Relaxed crystal structures

CaNiGe (P4/nmm), relaxed in r2SCAN:
{"group": "P4/nmm", "origin": 2, "cell": {"a": 4.161, "c": 6.606}, "sites": [["Ca", "2c", 0.25, 0.25, 0.3202], ["Ni", "2a", 0.75, 0.25, 0], ["Ge", "2c", 0.25, 0.25, 0.816]]}

CaNi2Ge2 (I4/mmm), relaxed in r2SCAN:
{"group": "I4/mmm", "cell": {"a": 4.049, "c": 9.969}, "sites": [["Ca", "2a", 0, 0, 0], ["Ni", "4d", 0, 0.5, 0.25], ["Ge", "4e", 0, 0, 0.3681]]}

CaNi2Zn3 (P6/mmm), relaxed in r2SCAN:
{"group": "P6/mmm", "cell": {"a": 8.876, "c": 4.057}, "sites": [["Ca", "1a", 0, 0, 0], ["Ca", "2d", "1/3", "2/3", 0.5], ["Ni", "6l", 0.1815, 0.363, 0], ["Zn", "3f", 0.5, 0, 0], ["Zn", "6k", 0.2913, 0, 0.5]]}

Ca2Ni3Zn14 (R-3m), relaxed in r2SCAN:
{"group": "R-3m", "cell": {"a": 8.774, "c": 12.748}, "sites": [["Ca", "6c", 0, 0, 0.342], ["Zn", "6c", 0, 0, 0.1062], ["Ni", "9d", 0.5, 0, 0.5], ["Zn", "18f", 0.292, 0, 0], ["Zn", "18h", 0.5046, 0.4954, 0.1507]]}

CaIr3Ge2 (P6/mmm), relaxed in r2SCAN:
{"group": "P6/mmm", "cell": {"a": 5.624, "c": 3.773}, "sites": [["Ca", "1a", 0, 0, 0], ["Ge", "2c", "1/3", "2/3", 0], ["Ir", "3g", 0.5, 0, 0.5]]}

CaRh3Ge2 (P6/mmm), relaxed in r2SCAN:
{"group": "P6/mmm", "cell": {"a": 5.635, "c": 3.715}, "sites": [["Ca", "1a", 0, 0, 0], ["Ge", "2c", "1/3", "2/3", 0], ["Rh", "3g", 0.5, 0, 0.5]]}

RhGe (Pnma), relaxed in r2SCAN:
{"group": "Pnma", "cell": {"a": 5.653, "b": 3.336, "c": 6.411}, "sites": [["Rh", "4c", 0.0044, 0.25, 0.204], ["Ge", "4c", 0.1926, 0.25, 0.5664]]}

CaRu3Ge2 (P6/mmm), relaxed in r2SCAN:
{"group": "P6/mmm", "cell": {"a": 5.568, "c": 3.823}, "sites": [["Ca", "1a", 0, 0, 0], ["Ge", "2c", "1/3", "2/3", 0], ["Ru", "3g", 0.5, 0, 0.5]]}

CaRu3Ge2 (P6/mmm), no spin, relaxed in r2SCAN:
{"group": "P6/mmm", "cell": {"a": 5.568, "c": 3.801}, "sites": [["Ca", "1a", 0, 0, 0], ["Ge", "2c", "1/3", "2/3", 0], ["Ru", "3g", 0.5, 0, 0.5]]}

CaPd3Ge2 (P6/mmm), relaxed in r2SCAN:
{"group": "P6/mmm", "cell": {"a": 5.691, "c": 3.867}, "sites": [["Ca", "1a", 0, 0, 0], ["Ge", "2c", "1/3", "2/3", 0], ["Pd", "3g", 0.5, 0, 0.5]]}

SrPd3Ge2 (P6/mmm), relaxed in r2SCAN:
{"group": "P6/mmm", "cell": {"a": 5.817, "c": 3.855}, "sites": [["Sr", "1a", 0, 0, 0], ["Ge", "2c", "1/3", "2/3", 0], ["Pd", "3g", 0.5, 0, 0.5]]}

CaNi3Si2 (P6/mmm), relaxed in r2SCAN:
{"group": "P6/mmm", "cell": {"a": 5.173, "c": 3.57}, "sites": [["Ca", "1a", 0, 0, 0], ["Si", "2c", "1/3", "2/3", 0], ["Ni", "3g", 0.5, 0, 0.5]]}

CaPt3Ge2 (P6/mmm), relaxed in r2SCAN:
{"group": "P6/mmm", "cell": {"a": 5.667, "c": 3.898}, "sites": [["Ca", "1a", 0, 0, 0], ["Ge", "2c", "1/3", "2/3", 0], ["Pt", "3g", 0.5, 0, 0.5]]}

CaRh3Ge2 (Imma), relaxed in r2SCAN:
{"group": "Imma", "cell": {"a": 7.326, "b": 9.79, "c": 5.663}, "sites": [["Ca", "4e", 0, 0.25, 0.7189], ["Rh", "4c", 0.25, 0.25, 0.25], ["Rh", "8f", 0.2785, 0, 0], ["Ge", "8h", 0, 0.0805, 0.2078]]}
